Relaxed crystal structures

ZnBeTe2 (P4/nmm), relaxed in r2SCAN+rVV10:
{"group": "P4/nmm", "origin": 2, "cell": {"a": 3.89, "c": 12.902}, "sites": [["Zn", "2c", 0.25, 0.25, 0.4209], ["Be", "2a", 0.75, 0.25, 0], ["Te", "2c", 0.25, 0.25, 0.1184], ["Te", "2c", 0.25, 0.25, 0.6306]]}

ZnBeTe2 (P-4m2), relaxed in r2SCAN+rVV10:
{"group": "P-4m2", "cell": {"a": 4.133, "c": 118.039}, "sites": [["Te", "1a", 0, 0, 0], ["Zn", "2g", 0, 0.5, 0.0134], ["Te", "2f", 0.5, 0.5, 0.0268], ["Zn", "2g", 0, 0.5, -0.0403], ["Te", "2e", 0, 0, 0.0537], ["Zn", "2g", 0, 0.5, 0.0671], ["Te", "2f", 0.5, 0.5, 0.0805], ["Zn", "2g", 0, 0.5, -0.0939], ["Te", "2e", 0, 0, 0.1073], ["Zn", "2g", 0, 0.5, 0.1208], ["Te", "2f", 0.5, 0.5, 0.1342], ["Zn", "2g", 0, 0.5, -0.1476], ["Te", "2e", 0, 0, 0.161], ["Zn", "2g", 0, 0.5, 0.1744], ["Te", "2f", 0.5, 0.5, 0.1879], ["Zn", "2g", 0, 0.5, -0.2013], ["Te", "2e", 0, 0, 0.2147], ["Zn", "2g", 0, 0.5, 0.2281], ["Te", "2f", 0.5, 0.5, 0.2415], ["Zn", "2g", 0, 0.5, -0.2549], ["Te", "2e", 0, 0, 0.2685], ["Be", "2g", 0, 0.5, 0.2799], ["Te", "2f", 0.5, 0.5, 0.2915], ["Be", "2g", 0, 0.5, -0.3031], ["Te", "2e", 0, 0, 0.3147], ["Be", "2g", 0, 0.5, 0.3263], ["Te", "2f", 0.5, 0.5, 0.3378], ["Be", "2g", 0, 0.5, -0.3494], ["Te", "2e", 0, 0, 0.361], ["Be", "2g", 0, 0.5, 0.3726], ["Te", "2f", 0.5, 0.5, 0.3842], ["Be", "2g", 0, 0.5, -0.3957], ["Te", "2e", 0, 0, 0.4073], ["Be", "2g", 0, 0.5, 0.4189], ["Te", "2f", 0.5, 0.5, 0.4305], ["Be", "2g", 0, 0.5, -0.4421], ["Te", "2e", 0, 0, 0.4537], ["Be", "2g", 0, 0.5, 0.4652], ["Te", "2f", 0.5, 0.5, 0.4768], ["Be", "2g", 0, 0.5, -0.4884], ["Te", "1d", 0, 0, 0.5]]}

ZnBeTe2 (Pca21), relaxed in r2SCAN+rVV10:
{"group": "Pca2_1", "cell": {"a": 7.134, "b": 8.289, "c": 13.569}, "sites": [["Zn", "4a", 0.915, 0.8754, 0], ["Be", "4a", 0.9108, 0.3752, -0.0002], ["Zn", "4a", 0.2478, 0.374, 0.2508], ["Be", "4a", 0.2487, 0.8754, 0.2502], ["Te", "4a", 0.9241, 0.8882, 0.1937], ["Te", "4a", 0.9036, 0.3623, 0.1813], ["Te", "4a", 0.2625, 0.3869, 0.4439], ["Te", "4a", 0.2428, 0.8625, 0.43]]}

ZnBeTe2 (Cmmm), relaxed in r2SCAN+rVV10:
{"group": "Cmmm", "cell": {"a": 9.857, "b": 10.328, "c": 4.158}, "sites": [["Be", "4g", 0.1671, 0, 0], ["Te", "4i", 0, 0.1781, 0], ["Te", "4h", 0.2995, 0, 0.5], ["Zn", "4j", 0, 0.3277, 0.5]]}
